Relaxed structures: amorphous Al0.5P0.5O1.22N0.52 on 4H-SiC

The learned potential PET-MAD made the insulator by melting and quenching. DFT then relaxed each cell, the stacks only partly.

A periodic stack with two interfaces, and hydrogen caps where the channel is cut (Al20C120H24N24O56P20Si120), relaxed in r2SCAN:
384
Lattice="9.2284 5.328 0 -9.2284 5.328 0 0 0 45.4799" pbc="T T T"
Si 1.545 2.641 0.004
Si -4.594 8.002 0.041
Si -1.53 2.692 0.078
Si -3.173 5.285 0.07
Si 1.515 7.949 0.09
Si 4.556 8.018 0.052
Si -6.162 5.321 0.163
C 1.47 4.472 0.353
C -0.067 7.1 0.53
C -3.103 1.823 0.622
C 4.618 4.476 0.555
C 7.716 4.475 0.614
C 0.016 1.774 0.658
C 3.086 1.8 0.663
C -4.679 4.417 0.728
C -1.579 4.445 0.656
C -3.1 7.098 0.665
C 3.057 7.074 0.671
C 1.528 9.735 0.668
Si 1.517 4.452 2.436
Si -3.084 1.787 2.519
Si 0.004 1.772 2.529
Si 3.083 1.783 2.541
Si -1.537 4.446 2.516
Si 7.7 4.446 2.505
Si 4.615 4.452 2.487
Si -3.079 7.104 2.522
Si -0.02 7.091 2.472
Si 3.077 7.091 2.534
Si 1.529 9.759 2.546
Si -4.624 4.432 2.569
C -1.538 0.888 3.142
C 1.538 0.888 3.142
C -6.152 3.552 3.142
C -3.076 3.552 3.142
C 0 3.552 3.142
C 3.076 3.552 3.142
C 6.152 3.552 3.142
C -4.614 6.216 3.142
C -1.538 6.216 3.142
C 1.538 6.216 3.142
C 4.614 6.216 3.142
C 0 8.88 3.142
Si -1.538 0.888 5.036
Si 1.538 0.888 5.036
Si -6.152 3.552 5.036
Si -3.076 3.552 5.036
Si 0 3.552 5.036
Si 3.076 3.552 5.036
Si 6.152 3.552 5.036
Si -4.614 6.216 5.036
Si -1.538 6.216 5.036
Si 1.538 6.216 5.036
Si 4.614 6.216 5.036
Si 0 8.88 5.036
C -3.076 1.776 5.666
C 0 1.776 5.666
C 3.076 1.776 5.666
C -7.69 4.44 5.666
C -4.614 4.44 5.666
C -1.538 4.44 5.666
C 1.538 4.44 5.666
C 4.614 4.44 5.666
C 7.69 4.44 5.666
C -3.076 7.104 5.666
C 0 7.104 5.666
C 3.076 7.104 5.666
Si -3.076 1.776 7.554
Si 0 1.776 7.554
Si 3.076 1.776 7.554
Si -7.69 4.44 7.554
Si -4.614 4.44 7.554
Si -1.538 4.44 7.554
Si 1.538 4.44 7.554
Si 4.614 4.44 7.554
Si 7.69 4.44 7.554
Si -3.076 7.104 7.554
Si 0 7.104 7.554
Si 3.076 7.104 7.554
C 0 0 8.178
C -4.614 2.664 8.178
C -1.538 2.664 8.178
C 1.538 2.664 8.178
C 4.614 2.664 8.178
C -6.152 5.328 8.178
C -3.076 5.328 8.178
C 0 5.328 8.178
C 3.076 5.328 8.178
C 6.152 5.328 8.178
C -1.538 7.992 8.178
C 1.538 7.992 8.178
Si 0 0 10.071
Si -4.614 2.664 10.071
Si -1.538 2.664 10.071
Si 1.538 2.664 10.071
Si 4.614 2.664 10.071
Si -6.152 5.328 10.071
Si -3.076 5.328 10.071
Si 0 5.328 10.071
Si 3.076 5.328 10.071
Si 6.152 5.328 10.071
Si -1.538 7.992 10.071
Si 1.538 7.992 10.071
C -3.076 1.776 10.702
C 0 1.776 10.702
C 3.076 1.776 10.702
C -7.69 4.44 10.702
C -4.614 4.44 10.702
C -1.538 4.44 10.702
C 1.538 4.44 10.702
C 4.614 4.44 10.702
C 7.69 4.44 10.702
C -3.076 7.104 10.702
C 0 7.104 10.702
C 3.076 7.104 10.702
H -3.076 1.776 11.772
H 0 1.776 11.772
H 3.076 1.776 11.772
H -7.69 4.44 11.772
H -4.614 4.44 11.772
H -1.538 4.44 11.772
H 1.538 4.44 11.772
H 4.614 4.44 11.772
H 7.69 4.44 11.772
H -3.076 7.104 11.772
H 0 7.104 11.772
H 3.076 7.104 11.772
H -3.076 1.776 15.632
H 0 1.776 15.632
H 3.076 1.776 15.632
H -7.69 4.44 15.632
H -4.614 4.44 15.632
H -1.538 4.44 15.632
H 1.538 4.44 15.632
H 4.614 4.44 15.632
H 7.69 4.44 15.632
H -3.076 7.104 15.632
H 0 7.104 15.632
H 3.076 7.104 15.632
C -3.076 1.776 16.702
C 0 1.776 16.702
C 3.076 1.776 16.702
C -7.69 4.44 16.702
C -4.614 4.44 16.702
C -1.538 4.44 16.702
C 1.538 4.44 16.702
C 4.614 4.44 16.702
C 7.69 4.44 16.702
C -3.076 7.104 16.702
C 0 7.104 16.702
C 3.076 7.104 16.702
Si 0 0 17.333
Si -4.614 2.664 17.333
Si -1.538 2.664 17.333
Si 1.538 2.664 17.333
Si 4.614 2.664 17.333
Si -6.152 5.328 17.333
Si -3.076 5.328 17.333
Si 0 5.328 17.333
Si 3.076 5.328 17.333
Si 6.152 5.328 17.333
Si -1.538 7.992 17.333
Si 1.538 7.992 17.333
C 0 0 19.227
C -4.614 2.664 19.227
C -1.538 2.664 19.227
C 1.538 2.664 19.227
C 4.614 2.664 19.227
C -6.152 5.328 19.227
C -3.076 5.328 19.227
C 0 5.328 19.227
C 3.076 5.328 19.227
C 6.152 5.328 19.227
C -1.538 7.992 19.227
C 1.538 7.992 19.227
Si -3.076 1.776 19.85
Si 0 1.776 19.85
Si 3.076 1.776 19.85
Si -7.69 4.44 19.85
Si -4.614 4.44 19.85
Si -1.538 4.44 19.85
Si 1.538 4.44 19.85
Si 4.614 4.44 19.85
Si 7.69 4.44 19.85
Si -3.076 7.104 19.85
Si 0 7.104 19.85
Si 3.076 7.104 19.85
C -3.076 1.776 21.738
C 0 1.776 21.738
C 3.076 1.776 21.738
C -7.69 4.44 21.738
C -4.614 4.44 21.738
C -1.538 4.44 21.738
C 1.538 4.44 21.738
C 4.614 4.44 21.738
C 7.69 4.44 21.738
C -3.076 7.104 21.738
C 0 7.104 21.738
C 3.076 7.104 21.738
Si -1.538 0.888 22.369
Si 1.538 0.888 22.369
Si -6.152 3.552 22.369
Si -3.076 3.552 22.369
Si 0 3.552 22.369
Si 3.076 3.552 22.369
Si 6.152 3.552 22.369
Si -4.614 6.216 22.369
Si -1.538 6.216 22.369
Si 1.538 6.216 22.369
Si 4.614 6.216 22.369
Si 0 8.88 22.369
C -1.538 0.888 24.262
C 1.538 0.888 24.262
C -6.152 3.552 24.262
C -3.076 3.552 24.262
C 0 3.552 24.262
C 3.076 3.552 24.262
C 6.152 3.552 24.262
C -4.614 6.216 24.262
C -1.538 6.216 24.262
C 1.538 6.216 24.262
C 4.614 6.216 24.262
C 0 8.88 24.262
Si -3.074 1.785 24.928
Si -0.001 1.778 24.868
Si -4.605 4.439 24.924
Si -1.54 4.429 24.884
Si 1.552 4.435 24.87
Si 4.618 4.437 24.937
Si 7.69 4.447 24.874
Si -6.14 7.103 24.897
Si -3.074 7.104 24.892
Si -0.002 7.087 24.866
Si 3.073 7.107 24.899
Si 1.54 9.762 24.882
C 0.019 1.782 26.725
C 1.591 4.417 26.732
C -4.573 4.443 26.839
C -1.522 4.413 26.761
C 7.71 4.459 26.755
C -0.014 7.045 26.754
C -6.105 7.083 26.78
C -3.042 7.109 26.771
C 3.06 7.11 26.772
C 1.539 9.745 26.763
C -3.065 1.799 26.854
C 4.639 4.431 26.872
Si 0.025 0.018 27.326
Si 1.595 2.636 27.331
Si 0.038 5.235 27.319
Si -1.507 8.015 27.287
Si -6.131 5.3 27.405
Si 3.085 5.333 27.444
Si 1.481 7.962 27.375
Si -1.49 2.673 27.451
Si -3.011 5.338 27.456
Si 6.18 5.346 27.468
Si -4.566 7.952 27.502
Si 4.587 7.997 27.48
O 0.15 4.834 28.949
O 0.046 0.168 29.008
O -6.31 5.305 29.006
O -2.743 5.436 29.046
O -1.358 8.124 28.991
N 1.507 2.58 29.082
O 2.984 5.495 29.054
O 6.418 5.464 29.07
N 1.285 7.795 29.102
O 4.335 7.939 29.084
N -4.301 7.712 29.159
N -1.179 2.658 29.257
P 0.224 3.436 29.636
Al 2.935 7.114 29.707
Al -1.478 0.888 29.843
Al -7.572 6.149 29.761
Al -2.418 6.862 29.973
P -0.027 7.876 30.043
O -0.693 6.624 30.628
P -4.631 7.849 30.688
O 0.584 3.678 31.121
O 3.811 3.777 31.104
N 0.058 8.94 31.155
O -3.223 7.695 31.335
O -7.983 5.898 31.438
O -5.452 6.685 31.369
O 2.541 7.262 31.411
O 8.009 5.814 31.543
Al 2.224 3.857 31.822
P 0.052 10.316 31.863
P 2.744 6.813 32.839
N 2.474 5.271 33.023
Al -5.688 6.564 33.131
O 2.336 2.639 33.273
P -4.809 3.684 33.43
N 4.135 7.471 33.371
O 0.228 10.105 33.388
O -3.435 4.184 33.52
N -6.032 4.702 33.482
O 1.645 7.49 33.878
Al 1.61 9.345 34.151
Al 2.38 3.983 34.378
O 5.688 5.197 34.393
N -4.482 7.122 34.414
O -1.337 2.284 35.052
O 0.816 4.696 35.11
Al 6.936 6.234 35.229
Al 1.953 6.168 35.376
P -3.602 7.344 35.593
O -1.935 7.496 35.61
Al -0.465 3.585 35.726
N 3.344 4.827 35.661
P 4.897 4.977 35.715
O -7.674 4.754 35.781
O 7.874 4.775 35.79
N 5.624 3.521 36.415
O 2.409 7.457 36.355
O 5.536 6.134 36.545
P -1.907 8.877 36.473
O -4.111 3.629 36.85
O -3.699 6.147 36.796
O 0.597 2.905 36.996
N -1.618 4.476 36.95
O -6.618 6.752 37.048
P -7.243 5.25 37.136
P -3.204 4.751 37.283
Al 3.604 8.056 37.407
O -1.157 8.626 37.751
P 1.367 2.023 37.938
O -6.294 4.346 37.857
N 0.78 0.466 38.103
P -1.272 4.228 38.539
N 3.991 4.419 38.913
O -1.077 2.784 38.994
N -2.818 4.753 38.958
N 3.537 7.222 38.986
Al -0.328 9.732 38.993
O -0.14 5.069 39.058
N 1.893 2.883 39.184
O 7.593 5.323 39.566
P 3.471 3.142 39.697
P 3.678 5.798 39.652
O -5.004 7.139 39.657
O 0.8 8.679 39.763
Al -1.895 1.568 40.08
O -3.359 2.588 40.203
Al 1.054 4.321 40.165
O 2.097 5.763 40.213
Al 2.094 7.672 40.157
P -3.366 4.07 40.47
O -4.74 4.656 40.73
O 4.48 5.867 40.963
O 3.316 3.424 41.234
Al -5.032 6.322 41.27
O 0.619 3.757 41.649
N -2.289 4.407 41.605
O -1.211 1.781 41.653
O -6.838 6.206 41.849
O 2.814 7.757 41.804
O 5.803 3.947 42.03
N -3.258 6.741 42.038
Al 4.201 4.674 42.218
Al -0.836 3.523 42.439
P -2.42 5.483 42.884
P -3.125 8.091 42.938
Al -1.35 0.903 43.115
P -7.461 6.158 43.247
P 3.009 7.272 43.214
N -0.868 5.293 43.494
N 3.255 5.673 43.549
N 0.31 0.185 43.663
O 1.731 2.3 43.832
O 4.697 2.792 43.842
N -1.835 8.113 43.781
O -1.32 2.566 43.927
N -3.485 5.069 43.944
O 6.455 5.597 43.871
O 1.704 7.777 43.923
O 4.226 8.03 43.863
O -6.348 5.362 43.998
Si -0.246 5.365 45.189
Si 3.082 5.361 45.336
Si -1.611 8.032 45.433
Si -9.168 5.328 45.471
Si 6.202 5.389 45.462

A periodic stack with two interfaces, and hydrogen caps where the channel is cut (Al20C120H24N24O56P20Si120), relaxed in r2SCAN:
384
Lattice="9.2284 5.328 0 -9.2284 5.328 0 0 0 45.071" pbc="T T T"
Si -1.521 2.675 0.041
Si -1.603 7.961 0.009
Si 1.532 8.001 0.026
Si -0.018 10.644 0.034
Si 1.527 2.634 0.083
Si 0.012 5.266 0.051
C -3.044 1.777 0.63
C 3.087 1.782 0.604
C -4.654 4.43 0.568
C 1.551 4.422 0.648
C -1.585 4.464 0.592
C 4.633 4.461 0.643
C -3.12 7.101 0.64
C -0.019 7.074 0.555
C 3.061 7.104 0.616
C -1.547 9.744 0.608
C 1.527 9.767 0.649
C -0.016 1.77 0.69
Si -3.066 1.771 2.511
Si -0.008 1.771 2.545
Si 3.082 1.778 2.51
Si -7.687 4.44 2.521
Si -4.625 4.439 2.489
Si -1.554 4.445 2.509
Si 1.546 4.434 2.529
Si 4.622 4.443 2.508
Si 7.686 4.437 2.503
Si -3.087 7.104 2.518
Si -0.004 7.097 2.502
Si 3.076 7.104 2.506
C -1.538 0.888 3.142
C 1.538 0.888 3.142
C -6.152 3.552 3.142
C -3.076 3.552 3.142
C 0 3.552 3.142
C 3.076 3.552 3.142
C 6.152 3.552 3.142
C -4.614 6.216 3.142
C -1.538 6.216 3.142
C 1.538 6.216 3.142
C 4.614 6.216 3.142
C 0 8.88 3.142
Si -1.538 0.888 5.036
Si 1.538 0.888 5.036
Si -6.152 3.552 5.036
Si -3.076 3.552 5.036
Si 0 3.552 5.036
Si 3.076 3.552 5.036
Si 6.152 3.552 5.036
Si -4.614 6.216 5.036
Si -1.538 6.216 5.036
Si 1.538 6.216 5.036
Si 4.614 6.216 5.036
Si 0 8.88 5.036
C -3.076 1.776 5.666
C 0 1.776 5.666
C 3.076 1.776 5.666
C -7.69 4.44 5.666
C -4.614 4.44 5.666
C -1.538 4.44 5.666
C 1.538 4.44 5.666
C 4.614 4.44 5.666
C 7.69 4.44 5.666
C -3.076 7.104 5.666
C 0 7.104 5.666
C 3.076 7.104 5.666
Si -3.076 1.776 7.554
Si 0 1.776 7.554
Si 3.076 1.776 7.554
Si -7.69 4.44 7.554
Si -4.614 4.44 7.554
Si -1.538 4.44 7.554
Si 1.538 4.44 7.554
Si 4.614 4.44 7.554
Si 7.69 4.44 7.554
Si -3.076 7.104 7.554
Si 0 7.104 7.554
Si 3.076 7.104 7.554
C 0 0 8.178
C -4.614 2.664 8.178
C -1.538 2.664 8.178
C 1.538 2.664 8.178
C 4.614 2.664 8.178
C -6.152 5.328 8.178
C -3.076 5.328 8.178
C 0 5.328 8.178
C 3.076 5.328 8.178
C 6.152 5.328 8.178
C -1.538 7.992 8.178
C 1.538 7.992 8.178
Si 0 0 10.071
Si -4.614 2.664 10.071
Si -1.538 2.664 10.071
Si 1.538 2.664 10.071
Si 4.614 2.664 10.071
Si -6.152 5.328 10.071
Si -3.076 5.328 10.071
Si 0 5.328 10.071
Si 3.076 5.328 10.071
Si 6.152 5.328 10.071
Si -1.538 7.992 10.071
Si 1.538 7.992 10.071
C -3.076 1.776 10.702
C 0 1.776 10.702
C 3.076 1.776 10.702
C -7.69 4.44 10.702
C -4.614 4.44 10.702
C -1.538 4.44 10.702
C 1.538 4.44 10.702
C 4.614 4.44 10.702
C 7.69 4.44 10.702
C -3.076 7.104 10.702
C 0 7.104 10.702
C 3.076 7.104 10.702
H -3.076 1.776 11.772
H 0 1.776 11.772
H 3.076 1.776 11.772
H -7.69 4.44 11.772
H -4.614 4.44 11.772
H -1.538 4.44 11.772
H 1.538 4.44 11.772
H 4.614 4.44 11.772
H 7.69 4.44 11.772
H -3.076 7.104 11.772
H 0 7.104 11.772
H 3.076 7.104 11.772
H -3.076 1.776 15.632
H 0 1.776 15.632
H 3.076 1.776 15.632
H -7.69 4.44 15.632
H -4.614 4.44 15.632
H -1.538 4.44 15.632
H 1.538 4.44 15.632
H 4.614 4.44 15.632
H 7.69 4.44 15.632
H -3.076 7.104 15.632
H 0 7.104 15.632
H 3.076 7.104 15.632
C -3.076 1.776 16.702
C 0 1.776 16.702
C 3.076 1.776 16.702
C -7.69 4.44 16.702
C -4.614 4.44 16.702
C -1.538 4.44 16.702
C 1.538 4.44 16.702
C 4.614 4.44 16.702
C 7.69 4.44 16.702
C -3.076 7.104 16.702
C 0 7.104 16.702
C 3.076 7.104 16.702
Si 0 0 17.333
Si -4.614 2.664 17.333
Si -1.538 2.664 17.333
Si 1.538 2.664 17.333
Si 4.614 2.664 17.333
Si -6.152 5.328 17.333
Si -3.076 5.328 17.333
Si 0 5.328 17.333
Si 3.076 5.328 17.333
Si 6.152 5.328 17.333
Si -1.538 7.992 17.333
Si 1.538 7.992 17.333
C 0 0 19.227
C -4.614 2.664 19.227
C -1.538 2.664 19.227
C 1.538 2.664 19.227
C 4.614 2.664 19.227
C -6.152 5.328 19.227
C -3.076 5.328 19.227
C 0 5.328 19.227
C 3.076 5.328 19.227
C 6.152 5.328 19.227
C -1.538 7.992 19.227
C 1.538 7.992 19.227
Si -3.076 1.776 19.85
Si 0 1.776 19.85
Si 3.076 1.776 19.85
Si -7.69 4.44 19.85
Si -4.614 4.44 19.85
Si -1.538 4.44 19.85
Si 1.538 4.44 19.85
Si 4.614 4.44 19.85
Si 7.69 4.44 19.85
Si -3.076 7.104 19.85
Si 0 7.104 19.85
Si 3.076 7.104 19.85
C -3.076 1.776 21.738
C 0 1.776 21.738
C 3.076 1.776 21.738
C -7.69 4.44 21.738
C -4.614 4.44 21.738
C -1.538 4.44 21.738
C 1.538 4.44 21.738
C 4.614 4.44 21.738
C 7.69 4.44 21.738
C -3.076 7.104 21.738
C 0 7.104 21.738
C 3.076 7.104 21.738
Si -1.538 0.888 22.369
Si 1.538 0.888 22.369
Si -6.152 3.552 22.369
Si -3.076 3.552 22.369
Si 0 3.552 22.369
Si 3.076 3.552 22.369
Si 6.152 3.552 22.369
Si -4.614 6.216 22.369
Si -1.538 6.216 22.369
Si 1.538 6.216 22.369
Si 4.614 6.216 22.369
Si 0 8.88 22.369
C -1.538 0.888 24.262
C 1.538 0.888 24.262
C -6.152 3.552 24.262
C -3.076 3.552 24.262
C 0 3.552 24.262
C 3.076 3.552 24.262
C 6.152 3.552 24.262
C -4.614 6.216 24.262
C -1.538 6.216 24.262
C 1.538 6.216 24.262
C 4.614 6.216 24.262
C 0 8.88 24.262
Si 0.001 1.78 24.843
Si -3.062 1.777 24.915
Si 3.068 1.772 24.9
Si -7.674 4.437 24.888
Si -4.615 4.444 24.928
Si -1.538 4.435 24.91
Si 1.55 4.448 24.857
Si 4.611 4.443 24.902
Si 7.692 4.447 24.877
Si -3.084 7.095 24.944
Si -0.011 7.101 24.895
Si 3.082 7.104 24.896
C -0.003 1.777 26.678
C 1.562 4.491 26.707
C 7.71 4.457 26.747
C -3.034 1.772 26.837
C 3.037 1.766 26.794
C -4.6 4.447 26.832
C -1.519 4.424 26.808
C 4.612 4.442 26.786
C -0.035 7.111 26.794
C 3.097 7.11 26.768
C 1.571 9.746 26.76
C -3.103 7.086 26.905
Si 1.488 2.715 27.286
Si -9.163 5.349 27.32
Si -4.596 2.673 27.422
Si 0.015 5.332 27.385
Si 6.17 5.301 27.416
Si 3.081 5.351 27.435
Si -1.556 8.039 27.385
Si 1.541 7.985 27.385
Si -1.462 2.651 27.452
Si 4.538 2.673 27.466
Si -6.155 5.329 27.529
Si -3.051 5.263 27.555
O 0.234 0.178 28.889
O 4.228 2.77 29.046
O 1.477 7.793 28.964
O 4.74 7.851 29.038
O -1.599 8.314 29.03
O -2.934 4.984 29.145
N 0.262 5.077 29.123
N -0.957 2.647 29.215
N 6.13 5.201 29.178
N -6.166 5.343 29.197
N 3.068 5.392 29.23
P 0.481 3.46 29.322
Al 4.622 6.293 29.809
Al 1.472 6.34 29.876
P -2.31 9.303 30.011
Al -0.6 1.002 30.138
Al 3.272 3.707 30.141
N 1.486 3.135 30.574
Al -3.156 4.154 30.672
O 8.014 4.777 30.779
P -6.123 5.103 30.751
N -3.029 8.441 31.081
N 2.053 9.385 31.224
O -2.833 2.449 31.343
O -4.703 4.774 31.259
O -6.469 6.499 31.544
O 4.237 6.703 31.481
O 1.084 6.98 31.48
O 3.988 4.16 31.665
N 0.091 1.221 31.824
P 1.433 2.061 31.932
O -1.884 4.857 31.893
P 1.331 8.361 32.132
P 5.418 3.927 32.2
P 5.531 6.876 32.292
N 6.199 5.395 32.517
Al 8.328 5.156 32.691
O 0.069 8.926 32.782
O 1.716 2.837 33.154
P -1.323 4.475 33.231
O 2.385 8.027 33.313
O -3.855 8.393 33.427
O -3.966 2.291 33.585
O -1.512 3.191 33.884
O -0.544 5.545 33.927
O 2.812 5.662 34.24
O 8.182 5.458 34.459
P 2.421 7.117 34.59
Al -3.913 8.131 35.147
O 1.017 7.125 35.154
Al -3.958 2.474 35.336
O -3.589 6.403 35.32
Al 2.81 4.417 35.499
O 3.485 7.72 35.498
O 3.729 3.055 35.69
P 7.277 5.302 35.684
Al -0.078 5.799 35.731
N 6.509 3.964 35.836
O 6.397 6.557 35.916
O -3.711 4.032 36.1
O 1.134 4.395 36.29
O -1.635 5.33 36.37
P -3.15 5.422 36.389
O 8.423 5.366 36.886
O 3.089 5.468 37.032
N 0.488 6.299 37.493
P 1.692 5.264 37.601
O -3.588 5.958 37.784
N -1.009 8.429 38.28
P -0.784 9.987 38.298
P 0.016 7.297 38.675
N -3.301 2.436 38.9
O -8.61 5.064 38.897
O -0.668 2.195 39.062
O 4.43 3.764 39.052
N -5.4 4.28 39.085
N 7.178 5.365 39.129
O 1.393 7.843 39.115
N 1.867 4.751 39.157
O 2.356 2.313 39.349
Al -4.452 5.919 39.287
P -2.024 1.651 39.55
Al 2.009 9.397 39.539
P -4.309 3.3 39.749
P 3.041 3.662 39.704
O -0.551 6.335 39.754
Al 5.744 4.536 40.011
Al 0.729 2.196 40.151
Al 0.667 5.33 40.557
N -4.218 6.304 40.996
O -2.002 1.655 41.09
O 4.897 5.714 41.074
O 3.18 3.802 41.208
O 1.23 0.927 41.285
N -4.15 3.361 41.286
N 0.217 3.662 41.256
O -2.878 8.84 41.329
O 2.189 8.976 41.269
O 1.333 6.591 41.574
O -0.211 8.635 41.61
P 1.158 8.057 41.945
Al -4.733 4.955 42.17
Al 5.695 6.992 42.157
Al -3.333 7.306 42.275
Al 4.434 4.547 42.45
Al -1.55 9.565 42.522
P 0.079 3.455 42.804
P -7.854 6.116 42.804
N 6.217 5.359 43.264
N -6.389 5.502 43.266
N 1.294 2.45 43.393
O -1.27 2.844 43.409
O 4.693 2.864 43.379
N -9.18 5.354 43.376
O -3.414 5.576 43.376
O -1.837 7.966 43.441
O 0.128 4.877 43.474
O 3.198 5.247 43.472
O 4.797 7.85 43.483
O 1.481 8.087 43.459
Si 4.609 2.719 45.048
Si -6.199 5.338 45.019
Si 6.167 5.347 44.983
Si -3.159 5.362 45.021
Si 3.099 5.323 45.063
Si 4.633 7.952 45.066
